Relaxed surfaces of KGa2TiSbO8 (P42/m)

Miller indices refer to the conventional cell with roughly a = 10.1 Å, c = 6.0 Å. A slab's termination, or an adsorbate's site, needn't be the most stable one. Unless it was free, the lattice is the bulk crystal's, which may come from another functional.

A (201) slab (40 Ga, 20 K, 160 O, 20 Sb and 20 Ti atoms), relaxed in r2SCAN with the first 65 atoms held:
260
Lattice="10.0735 0 0 0 15.7551 0 0 0 36.3824" pbc="T T F"
O 3.355 3.14 15.935
Ga 3.51 5.107 15.947
O 5.45 5.08 15.93
O 3.416 7.087 15.924
Ga 1.665 12.887 16.045
O 8.05 5.006 16.084
K 0 2.873 16.255
O 2.024 0.741 16.425
Ga 8.409 8.615 16.465
Ga 6.564 0.64 16.563
O 4.624 0.667 16.579
O 6.719 2.607 16.575
O 6.657 14.415 16.585
O 8.579 0.428 16.853
O 8.413 12.198 16.921
O 0.416 14.155 16.898
Ti 8.605 14.156 16.897
Sb 6.705 6.172 17.025
O 3.037 14.083 16.984
K 5.037 11.915 17.223
Ti 3.353 1.935 17.384
Sb 1.516 9.685 17.537
O 7.125 9.715 17.501
O 9.656 9.707 17.511
O 1.495 7.673 17.614
O 1.66 11.67 17.556
O 3.467 9.472 17.793
O 3.404 5.469 17.87
Ga 3.51 7.426 17.876
O 5.45 7.447 17.899
O 8.05 7.309 17.999
Ga 1.665 15.225 17.989
K 0 5.202 18.191
O 2.024 3.095 18.383
Ga 8.409 10.934 18.393
O 4.624 2.957 18.484
Ga 6.564 2.978 18.507
O 6.67 4.935 18.512
O 6.606 0.932 18.59
Sb 8.557 0.719 18.845
O 8.579 2.731 18.768
O 8.413 14.489 18.826
O 0.417 0.697 18.872
O 2.948 0.689 18.882
Ti 6.72 8.469 18.999
K 5.037 14.244 19.159
Sb 3.369 4.232 19.357
O 7.037 12.076 19.398
O 1.495 9.976 19.529
Ti 1.468 12.003 19.486
O 9.657 12.004 19.484
O 1.66 13.961 19.461
O 3.355 7.797 19.808
O 5.45 9.737 19.803
Ga 3.51 9.764 19.82
O 3.416 11.744 19.797
Ga 1.665 1.789 19.918
O 8.05 9.663 19.957
K 0 7.531 20.128
O 2.024 5.398 20.298
Ga 8.409 13.272 20.337
Ga 6.564 5.297 20.435
O 6.719 7.264 20.448
O 6.657 3.317 20.458
O 4.624 5.324 20.452
K 0.92 9.88 6.668
O 1.886 12.187 7.37
O 5.198 11.259 7.693
O 9.75 13.995 7.836
O 1.99 15.686 7.774
Ti 1.414 13.896 7.945
O 7.099 13.82 7.964
K 5.172 0.251 8.057
O 2.951 9.649 8.165
Ga 3.415 11.508 8.168
O 4.123 13.517 8.387
Sb 5.934 12.619 8.832
O 2.251 6.98 8.875
Ga 8.477 14.805 8.94
O 9.763 0.526 9.535
Sb 1.642 0.47 9.645
Ti 3.027 8.518 9.555
O 7.3 0.38 9.714
O 1.822 2.42 9.707
O 1.605 14.085 9.806
O 6.864 11.285 9.948
O 3.542 0.138 10.098
O 3.37 11.914 10.095
Ga 3.584 13.9 10.245
O 6.741 7.739 10.32
K 9.744 11.527 10.288
O 5.563 13.773 10.416
Ga 1.76 6.184 10.465
O 4.555 9.468 10.547
O 8.352 13.856 10.568
Ga 8.533 1.471 10.745
O 1.905 9.583 10.675
Ga 6.488 9.585 10.678
O 8.157 5.341 10.968
O 0.294 7.201 11.051
O 8.649 9.244 11.07
Sb 8.411 7.207 11.153
O 2.992 7.292 11.307
Ti 6.952 14.729 11.321
K 5.132 4.403 11.42
Ti 1.547 2.677 11.52
O 9.682 2.808 11.504
O 7.14 2.716 11.583
O 1.736 4.713 11.562
Sb 3.355 10.689 11.596
O 1.487 0.705 11.661
O 5.541 0.382 12.074
Ga 3.614 0.488 12.063
O 3.429 2.44 12.054
O 3.318 14.271 12.106
O 8.161 0.344 12.286
Ga 1.66 8.296 12.279
Ga 8.395 4.053 12.41
K 0.231 13.913 12.393
O 6.595 9.937 12.528
O 2.041 11.841 12.563
O 4.63 11.829 12.606
O 6.748 13.657 12.821
Ga 6.505 11.771 12.885
Ti 8.649 9.589 12.956
O 8.562 11.542 12.994
Sb 6.736 1.513 13.134
O 8.234 7.624 13.051
O 0.423 9.517 13.084
O 3.064 9.466 13.116
K 4.937 7.096 13.37
O 9.645 5.133 13.482
Ti 3.362 13.052 13.545
O 1.473 3.052 13.647
Sb 1.503 5.018 13.617
O 7.12 5.067 13.595
O 1.63 7.011 13.678
O 3.453 4.819 13.895
O 3.384 0.813 13.988
Ga 3.484 2.77 14.007
O 5.456 2.804 13.972
O 8.06 2.684 14.088
Ga 1.705 10.586 14.161
K 0.029 0.558 14.299
Ga 8.37 6.285 14.496
O 2.029 14.185 14.515
O 6.695 0.297 14.649
O 4.631 14.063 14.617
Ga 6.576 14.112 14.691
O 6.593 11.993 14.798
O 8.385 9.83 14.927
O 8.582 13.804 14.903
O 0.431 11.797 14.992
O 2.982 11.794 15.01
Sb 8.567 11.803 15.01
Ti 6.753 3.795 15.116
O 7.027 7.416 15.522
K 5.053 9.425 15.456
Sb 3.368 15.342 15.495
O 1.472 5.315 15.615
O 9.641 7.345 15.576
O 1.668 9.292 15.584
Ti 1.449 7.316 15.652
O 8.603 5.089 20.738
O 8.39 1.107 20.777
O 3.048 2.976 20.841
O 0.433 3.056 20.784
Ti 8.625 3.081 20.779
Sb 6.706 10.826 20.91
K 5.034 0.922 21.091
Ti 3.308 6.61 21.309
O 7.089 14.362 21.341
O 1.7 0.576 21.445
O 1.489 12.357 21.441
Sb 1.507 14.372 21.378
O 9.642 14.376 21.353
O 3.482 14.159 21.587
O 3.377 10.106 21.723
Ga 3.5 12.045 21.706
O 5.442 12.098 21.757
Ga 1.702 4.09 21.905
O 8.051 11.976 21.86
K 10 9.882 22.203
Ga 8.35 15.565 22.22
O 2.023 7.722 22.281
O 4.618 7.605 22.398
Ga 6.589 7.627 22.394
O 6.695 9.583 22.392
O 6.63 5.581 22.464
O 8.463 3.399 22.684
Sb 8.583 5.404 22.749
O 8.608 7.363 22.689
O 2.958 5.327 22.773
O 0.441 5.273 22.88
Ti 6.716 13.114 22.876
K 5.12 3.343 23.104
O 9.626 0.894 23.25
O 6.996 0.922 23.259
O 1.84 2.752 23.339
Sb 3.34 8.902 23.256
O 1.487 14.594 23.369
Ti 1.386 0.765 23.502
Ga 3.567 14.358 23.519
O 3.312 12.489 23.557
O 5.451 14.339 23.771
O 8.014 14.313 23.8
O 3.442 0.416 23.92
Ga 1.685 6.333 23.998
Ga 8.408 2.097 24.113
O 1.922 10.055 24.098
K 9.872 12.414 24.14
O 6.648 7.945 24.32
Ga 6.466 9.899 24.334
O 4.548 10.019 24.295
O 6.758 11.883 24.273
O 8.596 9.684 24.706
O 8.354 5.709 24.771
O 2.945 7.675 24.787
Sb 6.733 15.477 24.82
O 0.409 7.583 24.864
Ti 8.547 7.736 24.859
O 7.086 3.146 25.015
K 4.96 6.046 25.142
Ti 3.144 11.44 25.11
Sb 1.645 3.17 25.239
O 1.329 1.145 25.32
O 9.769 3.234 25.301
O 1.953 5.034 25.399
Ga 1.547 8.938 25.639
O 8.171 0.846 25.688
Ga 3.638 0.779 25.761
O 5.534 0.963 25.822
O 1.759 12.317 25.847
Ga 8.298 4.253 25.885
O 4.53 12.421 25.944
O 3.299 2.611 26.07
Ga 6.51 12.238 26.166
O 6.538 10.226 26.268
O 6.691 14.248 26.316
O 3.255 14.884 26.549
O 8.47 12.022 26.574
O 8.269 7.962 26.653
Sb 8.444 9.921 26.742
O 2.803 10.026 26.657
Ti 7.064 1.946 26.848
O 0.329 9.859 26.83
K 0.477 14.848 27.01
O 7.756 3.538 27.469
Ga 1.637 11.351 27.469
Sb 4.234 13.516 27.607
O 5.963 12.53 27.992
O 7.122 0.839 28.192
Ga 6.76 14.769 28.262
K 4.968 10.107 28.419
O 3.015 12.332 28.426
O 0.341 12.134 28.532
Ti 8.669 12.226 28.458
O 8.084 10.414 28.603
O 4.985 14.856 28.746
O 8.25 13.939 28.879

A (121) slab (24 Ga, 12 K, 96 O, 12 Sb and 12 Ti atoms), relaxed in r2SCAN with the first 61 atoms held:
156
Lattice="11.7543 0 0 -5.512 14.4657 0 0 0 27.247" pbc="T T F"
O 4.886 10.282 11.53
O 3.271 6.618 11.625
Ga 4.018 8.525 11.563
Ti 0.483 8.914 11.667
K -2.391 11.176 11.816
O 9.214 1.268 12.007
Ti 6.49 13.439 11.966
O 2.087 12.071 12.103
Ga 2.955 13.828 12.07
O 2.079 2.111 12.225
O 2.339 9.226 12.237
O 8.16 6.823 12.267
O 8.458 3.988 12.435
O -3.336 13.907 12.383
O 6.752 0.371 12.548
Sb 7.542 2.221 12.469
Ga 4.039 2.568 12.609
K 1.145 4.875 12.72
Ga -1.741 7.189 12.838
Ti 6.544 7.521 12.942
O 7.311 9.399 12.911
O 5.612 5.792 13.034
O 5.885 2.96 13.138
O 0.132 10.328 13.076
O -0.074 0.493 13.173
O 0.136 7.707 13.21
O 6.488 12.127 13.319
O 4.875 8.524 13.351
Ga 5.572 10.38 13.363
Sb 2.057 10.737 13.503
K -0.83 13.039 13.624
Sb 1.795 0.875 13.744
Ga 10.034 1.232 13.884
O -1.024 3.088 13.896
O 3.606 13.951 13.928
O 3.715 3.905 14.037
O -2.033 8.652 14.109
O 3.926 11.119 14.075
O 3.719 1.284 14.171
O -1.761 5.82 14.213
O 8.295 2.213 14.336
Ti 9.061 4.091 14.305
Ga 5.593 4.423 14.409
K 2.706 6.737 14.527
Ga -0.187 9.044 14.638
O -2.9 11.241 14.699
O 7.147 7.624 14.812
Sb 8.064 9.391 14.778
O 1.676 12.171 14.864
O 1.512 2.386 15.01
O 7.446 4.789 14.98
O 1.772 9.501 15.022
O -3.747 14.007 15.144
O 6.392 10.344 15.24
Ga -4.615 12.25 15.178
Ti 3.604 12.639 15.281
K 6.242 0.436 15.431
Ti 3.368 2.698 15.58
O 0.58 4.994 15.622
O 10.72 1.33 15.717
Ga -0.166 3.087 15.684
O 1.755 9.676 7.582
K 2.838 13.683 7.872
K 6.493 6.327 8.032
O -0.751 8.323 8.297
Ga 0.059 10.03 8.448
O 0.678 12.052 8.357
O 5.277 3.537 8.491
O -1.644 10.964 8.57
O 5.503 12.852 8.552
Ti 3.161 9.759 8.65
O 5.049 10.099 8.653
O -2.829 13.564 8.703
O 5.252 0.116 8.847
Sb -1.068 12.785 8.87
Ga -4.569 13.299 9.147
O 1.972 4.894 9.224
Ti 3.534 3.796 9.265
O 4.273 5.87 9.343
O 2.721 2.232 9.387
Ga 6.838 3.52 9.423
O 8.785 6.783 9.392
O 8.611 3.929 9.484
O 3.077 11.423 9.547
Sb -1.17 7.247 9.81
O 3.16 8.359 9.751
Ga 2.457 6.547 9.857
K 7.579 9.142 10.043
Sb 5.026 11.57 10.011
O 0.675 10.192 10.263
Ga 1.364 12.007 10.334
O 2.013 13.826 10.313
O 0.778 0.227 10.352
O 0.764 7.348 10.427
K -0.874 2.741 10.549
O 6.638 5.058 10.523
O 6.965 11.949 10.526
Ti 5.867 0.386 10.581
O 6.778 2.071 10.594
Ga 2.47 0.985 10.728
O -0.478 12.802 10.744
Ga 8.526 5.317 10.875
O 4.069 3.911 11.148
O 5.702 7.573 11.093
Sb 4.957 5.707 11.171
O -1.336 5.829 11.221
O -1.436 8.583 11.228
O 4.706 13.112 11.293
O 4.282 1.035 11.366
O -0.437 10.571 15.871
O 5.388 12.974 15.933
O 5.263 3.006 15.971
O 5.178 5.737 15.974
O 9.915 4.044 16.116
Sb -1.106 5.911 16.093
O -0.2 7.694 16.067
Ga 7.058 6.271 16.421
Ga 1.371 10.658 16.54
O -1.206 13.249 16.506
O -2.927 9.503 16.637
O 8.953 6.543 16.705
Ti -2.033 11.183 16.685
O 3.129 14.086 16.673
O 3.086 4.237 16.813
K 4.708 8.898 16.828
O 3.112 11.36 16.863
O -3.689 12.219 16.921
Ga -3.037 14.048 16.926
O 3.171 1.407 16.988
Sb 10.539 0.072 17.236
Sb 5.038 4.313 17.42
Ga 1.388 5.06 17.398
O 0.681 3.25 17.497
O 0.747 0.167 17.67
O 6.977 7.725 17.719
O 1.182 9.372 17.843
O 6.771 4.901 17.869
O -0.428 5.746 17.909
Ga -2.987 8.024 17.859
O 1.897 6.708 17.997
Ti 0.333 7.824 17.97
Ga 2.899 12.761 18.061
O 1.13 12.43 18.328
O -1.428 11.443 18.418
Sb -0.638 13.242 18.384
O 10.599 1.512 18.628
Ti 0.727 1.824 18.576
K 9.088 3.899 18.61
O -1.38 8.171 18.676
O 4.552 13.247 18.689
O 5.451 0.55 18.841
Ga 3.793 1.545 18.82
O -2.405 13.971 18.848
O 4.615 3.237 18.926
K -4.558 12.379 19.367
O 2.107 1.908 19.673
